Relaxed structures: Ni3Sn4 with Au on 1 of 9 Ni sites and In on 1 of 12 Sn sites

The cell and atoms relaxed within their starting symmetry. The learned potential PET-MAD chose the sites of any additives.

The crystal (AuInNi8Sn11), relaxed in r2SCAN:
21
Lattice="6.6559 -0.0463 0.0245 1.5868 7.0495 -0.0051 2.5256 1.7714 8.1761" pbc="T T T"
Ni 0.861 2.514 0.839
Sn 5.324 4.058 0.802
Sn 2.533 0.323 1.188
Sn 1.733 4.886 1.695
Ni 3.26 2.8 1.916
In 5.439 1.26 2.047
Ni 4.113 5.256 2.723
Sn 7.866 2.282 3.574
Ni 4.942 7.77 3.604
Sn 6.479 5.587 3.815
Sn 4.286 3.192 4.361
Ni 5.817 1.012 4.643
Sn 2.875 6.485 4.6
Ni 6.647 3.514 5.459
Sn 5.329 7.485 6.149
Ni 7.481 5.992 6.298
Sn 9.026 3.899 6.483
Sn 8.279 8.466 7.039
Ni 9.913 6.271 7.334
Sn 5.441 4.683 7.391
Au 2.565 1.784 8.171
